Relaxed crystal structures

Hf2ZrSn2N2 (P63/mmc), relaxed in r2SCAN:
{"group": "P6_3/mmc", "cell": {"a": 3.237, "c": 25.672}, "sites": [["Zr", "2c", "1/3", "2/3", 0.25], ["N", "4f", "2/3", "1/3", 0.1951], ["Hf", "4e", 0, 0, 0.1473], ["Sn", "4f", "1/3", "2/3", 0.0539]]}

Hf2ZrIn2N2 (R-3m), relaxed in r2SCAN:
{"group": "R-3m", "cell": {"a": 3.269, "c": 37.599}, "sites": [["Zr", "3a", 0, 0, 0], ["N", "6c", 0, 0, 0.2964], ["Hf", "6c", 0, 0, 0.4004], ["In", "6c", 0, 0, 0.1326]]}

Pb2Hf2ZrN3 (I4/mmm), relaxed in r2SCAN:
{"group": "I4/mmm", "cell": {"a": 3.185, "c": 27.283}, "sites": [["Zr", "2a", 0, 0, 0], ["N", "2b", 0, 0, 0.5], ["N", "4e", 0, 0, 0.0849], ["Hf", "4e", 0, 0, 0.4183], ["Pb", "4e", 0, 0, 0.2963]]}

Pb2Hf2ZrN3 (I4/mmm), no spin, relaxed in r2SCAN:
{"group": "I4/mmm", "cell": {"a": 3.179, "c": 26.935}, "sites": [["Zr", "2a", 0, 0, 0], ["N", "2b", 0, 0, 0.5], ["N", "4e", 0, 0, 0.0846], ["Hf", "4e", 0, 0, 0.4153], ["Pb", "4e", 0, 0, 0.1954]]}

Hf2ZrIn2N2 (P63/mmc), no spin, relaxed in r2SCAN:
{"group": "P6_3/mmc", "cell": {"a": 3.233, "c": 25.599}, "sites": [["Zr", "2c", "1/3", "2/3", 0.25], ["N", "4f", "2/3", "1/3", 0.1942], ["Hf", "4e", 0, 0, 0.148], ["In", "4f", "1/3", "2/3", 0.0514]]}

Tl3Hf4Zr2N4 (P63/mmc), relaxed in r2SCAN:
{"group": "P6_3/mmc", "cell": {"a": 3.259, "c": 45.955}, "sites": [["Tl", "4f", "1/3", "2/3", 0.0301], ["Hf", "4e", 0, 0, 0.0854], ["N", "4f", "2/3", "1/3", 0.1115], ["Zr", "4f", "1/3", "2/3", 0.1409], ["N", "4e", 0, 0, 0.1706], ["Hf", "4f", "2/3", "1/3", 0.1966], ["Tl", "2c", "1/3", "2/3", 0.25]]}

Tl3Hf4Zr2N4 (P63/mmc), no spin, relaxed in r2SCAN:
{"group": "P6_3/mmc", "cell": {"a": 3.247, "c": 45.979}, "sites": [["Tl", "4f", "1/3", "2/3", 0.0292], ["Hf", "4f", "2/3", "1/3", 0.0837], ["N", "4f", "1/3", "2/3", 0.1116], ["Zr", "4e", 0, 0, 0.1408], ["N", "4f", "2/3", "1/3", 0.1699], ["Hf", "4f", "1/3", "2/3", 0.1965], ["Tl", "2b", 0, 0, 0.25]]}

Tl3Hf4Zr2N4 (P-6m2), relaxed in r2SCAN:
{"group": "P-6m2", "cell": {"a": 3.26, "c": 22.953}, "sites": [["Tl", "2h", "1/3", "2/3", 0.0629], ["Hf", "2g", 0, 0, 0.1705], ["N", "2i", "2/3", "1/3", 0.2224], ["Zr", "2h", "1/3", "2/3", 0.2817], ["N", "2g", 0, 0, 0.341], ["Hf", "2i", "2/3", "1/3", 0.393], ["Tl", "1d", "1/3", "2/3", 0.5]]}

Hf4Zr2Sn3N4 (P-6m2), relaxed in r2SCAN:
{"group": "P-6m2", "cell": {"a": 3.234, "c": 22.882}, "sites": [["Sn", "2h", "1/3", "2/3", 0.0639], ["Hf", "2g", 0, 0, 0.1671], ["N", "2i", "2/3", "1/3", 0.2235], ["Zr", "2h", "1/3", "2/3", 0.2817], ["N", "2g", 0, 0, 0.3396], ["Hf", "2i", "2/3", "1/3", 0.3954], ["Sn", "1d", "1/3", "2/3", 0.5]]}

Hf4Zr2Sn3N4 (P-6m2), no spin, relaxed in r2SCAN:
{"group": "P-6m2", "cell": {"a": 3.222, "c": 23.052}, "sites": [["Sn", "2h", "1/3", "2/3", 0.0627], ["Hf", "2g", 0, 0, 0.1666], ["N", "2h", "1/3", "2/3", 0.2245], ["Zr", "2i", "2/3", "1/3", 0.2812], ["N", "2g", 0, 0, 0.3381], ["Hf", "2h", "1/3", "2/3", 0.3957], ["Sn", "1b", 0, 0, 0.5]]}

Hf4Zr2Sn3N4 (Pmm2), relaxed in r2SCAN:
{"group": "Pmm2", "cell": {"a": 3.23, "b": 22.921, "c": 5.592}, "sites": [["Sn", "2g", 0, 0.0632, 0.3333], ["Sn", "2h", 0.5, 0.0631, 0.8315], ["Hf", "2g", 0, 0.1658, -0.0003], ["Hf", "2h", 0.5, 0.166, 0.4982], ["N", "2g", 0, 0.2242, 0.6721], ["N", "2h", 0.5, 0.2234, 0.1597], ["Zr", "2g", 0, 0.2794, 0.3332], ["Hf", "2h", 0.5, 0.281, 0.832], ["N", "2g", 0, 0.3358, 0], ["N", "2h", 0.5, 0.336, 0.4988], ["Zr", "2g", 0, 0.3956, 0.6654], ["Hf", "2h", 0.5, 0.3937, 0.1677], ["Sn", "1b", 0, 0.5, 0.3295], ["Sn", "1d", 0.5, 0.5, 0.8372]]}

Hf4Zr2Sn3N4 (P3m1), relaxed in r2SCAN:
{"group": "P3m1", "cell": {"a": 3.218, "c": 23.112}, "sites": [["Sn", "1b", "1/3", "2/3", 0.0627], ["Zr", "1a", 0, 0, 0.1671], ["N", "1b", "1/3", "2/3", 0.2291], ["Hf", "1c", "2/3", "1/3", 0.2821], ["N", "1a", 0, 0, 0.3367], ["Hf", "1b", "1/3", "2/3", 0.3965], ["Sn", "1a", 0, 0, 0.5008], ["Zr", "1b", "1/3", "2/3", 0.6064], ["N", "1a", 0, 0, 0.668], ["Hf", "1c", "2/3", "1/3", 0.7218], ["N", "1b", "1/3", "2/3", 0.7756], ["Hf", "1a", 0, 0, 0.8356], ["Sn", "1b", "1/3", "2/3", 0.9387]]}
